Relaxed structures from a DFT study of randomly placed Al atoms on Nb sites in Al3Nb (I4/mmm); D022 structure, 6.2 per 100 lattice sites, or 25% of the Nb sites

They can include metastable forms, forms that only their symmetry keeps from distorting, and reference structures, such as a clean host or a free molecule. Many lattices were held, and may come from another functional. Learned potentials proposed many of the starting structures, and made any amorphous part.

A periodic cell (156 Al and 36 Nb atoms), relaxed in PBEsol with the lattice free:
192
Lattice="-7.7914 7.757 -8.4399 3.9162 11.6302 8.4164 11.6663 3.8958 -8.4051" pbc="T T T"
Nb 1.921 9.711 -12.671
Al 5.805 9.748 -12.671
Nb -1.828 9.699 -12.647
Al 0.02 11.671 -12.623
Al 3.823 11.662 -12.643
Nb 5.733 13.603 -12.632
Al 7.774 9.691 -10.564
Al 7.724 13.569 -10.571
Al 5.798 7.718 -10.545
Al 1.945 7.758 -10.524
Al -3.779 9.682 -10.537
Al 0.034 9.696 -10.485
Al 3.824 9.698 -10.538
Al -1.893 11.621 -10.495
Al 1.928 11.642 -10.491
Al 5.796 11.66 -10.544
Al 3.848 13.558 -10.489
Al 5.847 15.517 -10.543
Al -0.001 13.551 -10.447
Nb 7.756 11.604 -8.48
Nb 7.801 15.491 -8.502
Al 5.906 17.492 -8.476
Al 3.866 19.295 -8.457
Nb 7.832 19.483 -8.522
Al 1.961 5.847 -8.359
Al 5.824 5.832 -8.414
Al 9.692 5.85 -8.443
Nb -3.892 7.772 -8.44
Nb 3.901 7.765 -8.413
Nb 7.739 7.763 -8.443
Al -1.922 9.679 -8.371
Al 1.963 9.681 -8.372
Al 5.828 9.684 -8.438
Al 9.687 9.672 -8.445
Nb -3.899 11.564 -8.441
Nb 3.899 11.586 -8.414
Al 5.802 13.58 -8.425
Al 3.916 15.641 -8.427
Nb 0.031 7.773 -8.348
Nb 0.029 11.61 -8.309
Al -1.948 13.54 -8.332
Al 1.996 13.564 -8.334
Nb 0.01 15.472 -8.33
Al -3.887 5.835 -6.367
Al 7.793 13.543 -6.361
Al 5.939 15.51 -6.362
Al 9.678 15.507 -6.368
Al 3.953 17.462 -6.382
Al 7.81 17.47 -6.404
Al 5.918 19.413 -6.389
Al 9.708 19.395 -6.391
Al 7.745 21.386 -6.378
Al 5.875 3.911 -6.295
Al 9.706 3.927 -6.333
Al -0.055 5.818 -6.289
Al 3.966 5.828 -6.263
Al 7.773 5.845 -6.303
Al 11.626 5.853 -6.325
Al -5.888 7.808 -6.348
Al -1.961 7.761 -6.273
Al 5.849 7.772 -6.28
Al 9.698 7.768 -6.309
Al -3.967 9.712 -6.318
Al 3.93 9.681 -6.256
Al 7.769 9.688 -6.301
Al 11.622 9.679 -6.329
Al -1.949 11.624 -6.265
Al 5.858 11.615 -6.311
Al 9.7 11.614 -6.321
Al 3.938 13.548 -6.306
Al -1.938 15.498 -6.296
Al 1.965 15.53 -6.299
Al 0.058 17.477 -6.277
Al 1.983 7.762 -6.225
Al 0.064 9.695 -6.217
Al 1.996 11.571 -6.241
Al 0.04 13.547 -6.242
Nb -2.018 5.763 -4.252
Al -3.904 7.794 -4.265
Al 3.945 15.498 -4.272
Al 11.658 15.494 -4.264
Nb 2.099 17.512 -4.264
Nb 5.857 17.468 -4.28
Nb 9.721 17.458 -4.279
Al 3.97 19.415 -4.256
Al 11.616 19.409 -4.259
Al -0.06 3.835 -4.239
Al 3.962 3.854 -4.168
Al 1.921 5.681 -4.194
Nb 9.705 5.853 -4.155
Al 0.015 7.711 -4.176
Al 7.783 7.78 -4.165
Al 11.611 7.764 -4.158
Al -1.953 9.728 -4.222
Nb 13.513 9.66 -4.198
Al 7.776 11.624 -4.193
Al -3.904 11.661 -4.241
Al 3.921 11.684 -4.174
Al 11.658 11.692 -4.184
Al -1.859 13.574 -4.216
Al 1.892 13.576 -4.172
Nb 5.91 13.596 -4.237
Nb 9.663 13.599 -4.217
Al 7.79 15.543 -4.227
Al 0.028 15.602 -4.217
Al 0.073 19.403 -4.206
Al 7.784 19.395 -4.247
Nb 5.888 5.842 -4.143
Al 3.9 7.718 -4.119
Nb 2.037 9.682 -4.087
Nb 5.845 9.685 -4.143
Nb 9.714 9.7 -4.142
Al 0.041 11.584 -4.103
Al -0.089 1.947 -2.164
Al -2.007 3.861 -2.163
Al -0.077 5.767 -2.156
Al -1.97 7.717 -2.184
Al -3.921 13.574 -2.188
Al -1.929 15.565 -2.215
Al 13.585 15.586 -2.158
Al 0.098 17.502 -2.164
Al 1.952 3.826 -2.146
Al 3.953 5.767 -2.056
Al 1.957 7.702 -2.093
Al 0.042 9.663 -2.077
Al 11.64 9.72 -2.064
Al -1.946 11.626 -2.15
Al 13.631 11.646 -2.139
Al 5.875 11.66 -2.068
Al 9.64 11.67 -2.072
Al 0.072 13.625 -2.118
Al 3.975 13.604 -2.116
Al 7.77 13.617 -2.082
Al 11.645 13.606 -2.127
Al 5.869 15.543 -2.12
Al 9.715 15.546 -2.111
Al 2.023 15.591 -2.141
Al 3.962 17.477 -2.104
Al 7.779 17.462 -2.12
Al 11.652 17.464 -2.149
Al 2.05 19.402 -2.112
Al 5.907 7.746 -2.016
Al 9.652 7.761 -2.025
Al 3.954 9.729 -2.019
Al 7.761 9.712 -2.012
Al 2.019 11.628 -2.034
Nb -0.036 3.86 -0.067
Nb -0.052 7.691 -0.052
Al -1.954 9.655 -0.071
Al -1.914 13.577 -0.13
Al 1.965 13.625 -0.07
Al 13.59 13.596 -0.077
Nb -0.012 15.596 -0.09
Al -1.935 17.512 -0.086
Al 1.922 1.936 -0.044
Al 1.938 5.781 -0.047
Al 3.898 7.726 0.041
Al 9.682 9.711 0.038
Al 0.018 11.618 -0.027
Al 5.872 13.624 0.044
Al 9.762 13.588 -0.009
Nb 3.962 15.547 0.003
Nb 11.685 15.565 -0.034
Al 1.996 17.475 -0.013
Al 1.958 9.677 0.05
Al 5.839 9.682 0.118
Nb 3.962 11.691 0.072
Nb 7.742 11.683 0.087
Nb 7.799 15.547 0.054
Al -0.014 13.622 2.003
Al 1.925 15.532 2.048
Al 1.881 3.858 2.083
Al 3.825 5.753 2.094
Al 1.881 7.698 2.079
Al -0.032 9.64 2.091
Al 3.856 9.68 2.105
Al 1.932 11.664 2.074
Al 9.748 11.66 2.109
Al 3.826 13.621 2.093
Al 7.893 13.613 2.144
Al 11.72 13.624 2.052
Al 5.86 11.687 2.183
Al 5.874 15.514 2.158
Al 3.891 7.691 4.122
Al 3.872 11.706 4.143
Nb 1.844 13.606 4.128
Al 2.039 9.714 4.163
Al 5.818 9.742 4.201
Al 5.875 13.587 4.224
Al 3.884 9.74 6.227
Al 5.87 11.676 6.253
Nb 3.89 11.656 8.354

A periodic cell (156 Al and 36 Nb atoms), relaxed in PBEsol with the lattice free:
192
Lattice="13.607 -1.9559 -4.2305 -1.9324 5.7981 -12.6247 5.8183 13.5919 4.2337" pbc="T T T"
Al 9.723 3.769 -14.734
Al 11.709 5.739 -14.72
Al 7.738 5.756 -14.73
Al 9.724 7.737 -14.665
Al 13.536 7.727 -14.721
Nb 1.967 5.738 -12.67
Al 3.844 7.759 -12.657
Al 15.528 15.491 -12.651
Al 7.759 3.843 -12.634
Al 11.703 3.806 -12.637
Al 9.735 5.71 -12.606
Nb 5.803 5.781 -12.643
Nb 5.855 9.68 -12.596
Nb 13.598 9.705 -12.635
Al 7.792 11.635 -12.611
Al 11.655 11.643 -12.582
Nb 13.6 13.557 -12.646
Nb 17.47 17.396 -12.594
Al 7.786 7.714 -12.538
Al 11.674 7.719 -12.538
Nb 9.734 9.688 -12.507
Al 3.918 13.608 -10.552
Al 11.705 1.9 -10.542
Al 9.744 3.785 -10.525
Al 1.957 3.861 -10.529
Al 5.814 3.852 -10.496
Al 0.021 5.757 -10.527
Al 3.888 5.778 -10.512
Al 7.74 5.755 -10.515
Al 11.712 5.772 -10.525
Al 1.949 7.687 -10.544
Al 5.792 7.717 -10.476
Al 9.721 7.736 -10.473
Al 13.676 7.735 -10.525
Al 3.911 9.669 -10.495
Al 11.691 9.712 -10.476
Al 15.536 9.691 -10.54
Al 1.935 11.63 -10.522
Al 5.868 11.651 -10.51
Al 9.664 11.654 -10.463
Al 13.665 11.652 -10.535
Al 7.769 13.61 -10.514
Al 11.656 13.6 -10.494
Al 15.54 13.591 -10.545
Al 9.712 15.518 -10.52
Al 13.59 15.491 -10.503
Al 11.655 17.416 -10.533
Al 7.752 9.726 -10.445
Nb 11.699 3.807 -8.465
Al 9.785 5.776 -8.469
Al 1.96 9.71 -8.455
Nb 15.594 11.672 -8.453
Al 1.952 13.587 -8.484
Nb 3.871 15.55 -8.46
Al 5.851 1.931 -8.366
Al 9.754 1.894 -8.403
Al 13.603 1.903 -8.416
Nb 0.026 3.845 -8.421
Nb 7.795 3.836 -8.413
Al 1.938 5.762 -8.406
Al 5.837 5.806 -8.364
Al 13.584 5.829 -8.435
Nb 0.039 7.726 -8.421
Nb 3.826 7.691 -8.381
Al 7.843 7.71 -8.423
Al 11.667 7.839 -8.424
Al 9.679 9.722 -8.365
Al 13.653 9.694 -8.415
Al 3.957 11.644 -8.427
Al 11.656 11.563 -8.407
Nb 7.734 11.694 -8.354
Al 5.827 13.637 -8.416
Al 9.74 13.578 -8.383
Al 13.59 13.559 -8.376
Al 17.499 13.599 -8.425
Nb 7.78 15.545 -8.425
Nb 11.665 15.532 -8.382
Nb 15.54 15.484 -8.392
Al 5.822 17.449 -8.423
Al 9.718 17.433 -8.412
Nb 3.884 3.853 -8.342
Al 5.844 9.632 -8.309
Al 11.679 5.769 -6.377
Al 13.637 7.777 -6.36
Al 15.593 9.699 -6.358
Al 13.579 -0.066 -6.294
Al 3.829 1.939 -6.252
Al 7.834 1.94 -6.295
Al 11.693 1.894 -6.318
Al 9.787 3.838 -6.34
Al 13.573 3.85 -6.294
Al 1.932 3.853 -6.256
Al 5.825 3.875 -6.252
Al 7.848 5.744 -6.332
Al 0.027 5.783 -6.302
Al 3.806 5.788 -6.252
Al 15.468 5.805 -6.305
Al 1.935 7.731 -6.271
Al 5.833 7.682 -6.31
Al 9.733 7.742 -6.339
Al 3.875 9.651 -6.284
Al 7.773 9.7 -6.296
Al 11.638 9.733 -6.316
Al 13.652 11.628 -6.346
Al 5.832 11.686 -6.289
Al 9.671 11.714 -6.284
Al 11.643 13.589 -6.321
Al 15.608 13.576 -6.3
Al 3.879 13.664 -6.339
Al 7.759 13.651 -6.301
Al 5.834 15.549 -6.324
Al 9.714 15.543 -6.284
Al 13.593 15.542 -6.286
Al 3.894 17.438 -6.293
Al 7.761 -0.014 -4.272
Nb 9.814 5.782 -4.262
Al 7.813 7.665 -4.286
Al 15.546 7.749 -4.255
Al 11.624 7.827 -4.296
Nb 13.632 9.702 -4.275
Al 11.64 11.636 -4.274
Al 11.665 -0.07 -4.184
Nb 9.791 1.872 -4.194
Al 5.821 2.028 -4.186
Al 7.852 3.85 -4.201
Al 11.671 3.846 -4.194
Al 15.43 3.862 -4.182
Al 5.866 5.751 -4.209
Nb 13.526 5.848 -4.226
Al 3.91 7.727 -4.154
Al 5.918 9.619 -4.222
Nb 1.986 9.699 -4.211
Al 9.601 9.752 -4.222
Al 3.949 11.632 -4.24
Al 15.579 11.632 -4.248
Al 7.717 11.715 -4.242
Nb 9.717 13.644 -4.174
Al 13.632 13.551 -4.208
Nb 17.529 13.556 -4.195
Nb 5.793 13.664 -4.235
Al 7.763 15.539 -4.181
Nb 1.894 1.932 -4.146
Nb 13.523 1.868 -4.141
Al 3.838 3.881 -4.096
Nb 1.901 5.799 -4.112
Al 5.844 -0.046 -2.165
Al 17.473 7.79 -2.166
Al 7.768 9.704 -2.152
Al 11.672 9.699 -2.169
Al 5.82 11.692 -2.154
Al 3.842 1.909 -2.07
Al 7.84 1.939 -2.105
Al 5.867 3.881 -2.106
Al 9.756 3.867 -2.077
Al 13.565 3.877 -2.071
Al 7.86 5.788 -2.141
Al 11.675 5.823 -2.094
Al 15.453 5.831 -2.13
Al 5.849 7.71 -2.144
Al 9.743 7.711 -2.147
Al 13.577 7.775 -2.14
Al 3.874 9.701 -2.105
Al 15.541 9.692 -2.144
Al 13.618 11.599 -2.146
Al 17.493 11.603 -2.118
Al 9.704 11.709 -2.129
Al 15.617 13.549 -2.101
Al 3.899 13.595 -2.11
Al 7.745 13.603 -2.094
Al 11.651 13.599 -2.077
Al 5.823 15.523 -2.078
Al 1.841 3.854 -2.024
Al 3.824 5.8 -2.029
Nb 7.787 7.78 -0.079
Al 5.78 9.68 -0.076
Al 9.711 9.708 -0.054
Nb 7.763 11.629 -0.06
Nb 11.667 11.595 -0.08
Al 1.931 1.901 0.01
Al 3.788 3.935 0.049
Al 5.826 5.812 -0.005
Al 3.799 7.706 0.011
Nb 11.651 7.781 -0.006
Al 13.611 9.69 -0.012
Nb 15.543 11.634 0.003
Nb 3.891 11.672 -0.025
Al 5.838 13.574 0.005
Al 9.731 13.606 0.008
Al 7.77 9.737 2.069
Al 5.816 11.637 2.08
Al 9.708 11.635 2.067
Al 7.749 13.556 2.119

A periodic cell (156 Al and 36 Nb atoms), relaxed in PBEsol with the lattice free:
192
Lattice="-1.942 -13.6028 -4.1716 13.5866 -1.9308 -4.2086 5.8206 -5.8729 12.654" pbc="T T T"
Al 9.684 -15.528 -6.28
Al 11.64 -13.535 -6.322
Al 9.718 -11.648 -6.29
Al 11.646 -9.705 -6.324
Al 7.808 -13.577 -6.227
Al 7.773 -7.763 -4.259
Al 11.626 -15.543 -4.196
Al 1.859 -13.72 -4.161
Nb 13.513 -13.623 -4.246
Al 11.65 -11.64 -4.189
Al 5.809 -9.738 -4.163
Nb 9.738 -9.705 -4.192
Nb 13.572 -9.688 -4.171
Al 11.618 -7.775 -4.217
Nb 13.522 -5.891 -4.181
Nb 9.702 -5.813 -4.226
Al 11.636 -3.877 -4.202
Al 7.795 -15.567 -4.122
Nb 9.738 -13.602 -4.139
Al 3.827 -11.708 -4.088
Al 7.815 -11.64 -4.092
Nb 5.932 -13.571 -4.041
Al 11.636 -17.498 -2.062
Al 13.557 -15.556 -2.088
Al -0.04 -13.609 -2.126
Al 13.548 -11.679 -2.083
Al 1.894 -11.642 -2.106
Al -0.015 -9.685 -2.126
Al 3.832 -9.658 -2.114
Al 7.814 -9.668 -2.09
Al 11.641 -9.727 -2.057
Al 9.736 -7.766 -2.101
Al 13.519 -7.782 -2.078
Al 1.892 -7.746 -2.107
Al 5.82 -7.716 -2.111
Al 3.855 -5.863 -2.105
Al 7.791 -5.879 -2.125
Al 11.621 -5.84 -2.085
Al 5.85 -3.908 -2.06
Al 9.736 -3.887 -2.078
Al 13.55 -3.938 -2.136
Al 9.75 -15.564 -2.014
Al 5.873 -15.528 -2.005
Al 7.827 -13.657 -1.982
Al 3.899 -13.623 -2.037
Al 11.651 -13.627 -2.037
Al 9.768 -11.673 -2.022
Al 5.848 -11.646 -2.015
Al 7.801 -1.892 -2.018
Al 13.563 -17.511 0.045
Nb 3.881 -15.62 0.033
Nb 15.437 -15.528 0.027
Al 1.945 -13.594 -0.007
Nb 15.506 -11.706 0.018
Al 3.927 -11.625 0.032
Al 7.73 -11.629 0.045
Al 1.909 -9.754 -0.017
Al 5.825 -9.678 -0.039
Al 9.715 -9.733 0.02
Al 13.561 -9.747 0.022
Nb 3.832 -7.775 -0.013
Nb 11.636 -7.775 0.026
Al 15.489 -7.825 0.001
Nb 7.808 -7.742 -0.028
Al 1.956 -5.804 0.028
Al 5.784 -5.843 0.005
Al 9.724 -5.804 0.028
Al 13.584 -5.846 -0.014
Al 7.694 -3.916 0.027
Nb 11.685 -3.878 -0.002
Al 4.001 -3.794 -0.003
Al 1.899 -2.033 -0.019
Al 9.747 -17.54 0.087
Nb 7.8 -15.628 0.143
Nb 11.656 -15.569 0.123
Al 5.84 -13.627 0.122
Al 9.705 -13.612 0.136
Al 13.563 -13.618 0.066
Nb 11.681 -11.689 0.076
Al 5.889 -1.872 0.059
Al 15.488 -17.512 2.137
Al 1.891 -15.559 2.118
Al 3.824 -13.655 2.144
Al 15.537 -13.609 2.143
Al 1.873 -11.68 2.083
Al 5.823 -11.673 2.108
Al 9.715 -11.616 2.132
Al 13.578 -11.62 2.147
Al 15.545 -9.771 2.11
Al 3.868 -9.691 2.093
Al 11.637 -9.707 2.133
Al 7.766 -9.644 2.092
Al 1.909 -7.841 2.116
Al 5.819 -7.786 2.071
Al 9.734 -7.766 2.118
Al 13.546 -7.78 2.105
Al 3.891 -5.865 2.086
Al 7.782 -5.894 2.115
Al 11.659 -5.836 2.115
Al 15.516 -5.804 2.072
Al 1.926 -3.897 2.068
Al 5.855 -3.905 2.097
Al 9.758 -3.901 2.134
Al 3.881 -1.959 2.083
Al 13.572 -19.466 2.18
Al 7.825 -17.564 2.232
Al 11.659 -17.556 2.207
Al 9.75 -15.658 2.236
Al 5.808 -15.597 2.177
Al 13.572 -15.619 2.188
Al 7.812 -13.658 2.193
Al 11.635 -13.617 2.222
Al 3.846 -3.92 4.139
Nb 1.9 -1.935 4.134
Al 3.793 -15.549 4.236
Al 15.503 -15.55 4.243
Al 5.899 -13.749 4.236
Al 3.912 -11.741 4.164
Al 7.745 -11.664 4.179
Al 15.535 -11.687 4.213
Nb 5.815 -9.713 4.157
Nb 9.688 -9.666 4.225
Nb 13.607 -9.676 4.215
Al 3.874 -7.799 4.195
Al 7.762 -7.775 4.242
Al 15.522 -7.798 4.205
Nb 13.608 -5.876 4.209
Nb 17.39 -5.877 4.182
Nb 5.847 -5.843 4.211
Al 7.78 -3.928 4.239
Al 11.668 -19.494 4.322
Al 15.531 -19.477 4.251
Nb 13.581 -17.54 4.309
Al 5.819 -17.392 4.256
Al 7.882 -15.607 4.287
Al 11.645 -15.598 4.345
Al 9.734 -13.601 4.265
Al 13.514 -13.597 4.268
Al 11.63 -11.617 4.258
Al 11.639 -7.764 4.256
Nb 9.702 -5.84 4.27
Nb 9.776 -17.61 4.367
Al 3.811 -17.495 6.325
Al 5.814 -15.579 6.312
Al 3.826 -13.633 6.292
Al 7.799 -13.59 6.292
Al 11.633 -13.593 6.343
Al 15.549 -13.634 6.298
Al 17.449 -11.699 6.32
Al 5.824 -11.641 6.271
Al 9.703 -11.575 6.33
Al 13.591 -11.607 6.322
Al 3.89 -9.747 6.302
Al 7.754 -9.711 6.323
Al 15.531 -9.728 6.345
Al 5.817 -7.808 6.34
Al 3.913 -5.876 6.309
Al 5.748 -3.909 6.324
Al 7.797 -17.549 6.407
Al 9.709 -15.62 6.396
Al 13.621 -15.607 6.389
Al 11.648 -9.691 6.35
Al 9.699 -7.792 6.393
Al 13.606 -7.805 6.363
Al 17.427 -7.794 6.371
Al 7.754 -5.878 6.397
Al 11.67 -5.888 6.384
Al 9.754 -19.478 6.497
Al 11.684 -17.582 6.454
Al 5.826 -17.524 8.409
Nb 3.881 -15.552 8.401
Nb 7.718 -15.524 8.397
Al 5.811 -13.615 8.389
Al 9.707 -13.607 8.387
Nb 3.914 -11.711 8.391
Nb 7.731 -11.676 8.408
Nb 11.665 -11.653 8.441
Al 5.8 -9.743 8.432
Nb 3.877 -7.784 8.438
Al 9.7 -9.748 8.508
Al 13.594 -9.743 8.498
Nb 7.749 -7.833 8.522
Nb 15.488 -7.811 8.497
Al 5.833 -5.833 8.488
Al 9.677 -5.849 8.531
Nb 11.661 -7.815 8.551
Al 5.786 -11.711 10.545
Al 7.721 -5.848 10.542
Al 7.709 -9.799 10.581
Al 5.789 -7.867 10.577
Al 9.698 -7.828 10.605
Al 5.869 -5.885 12.613
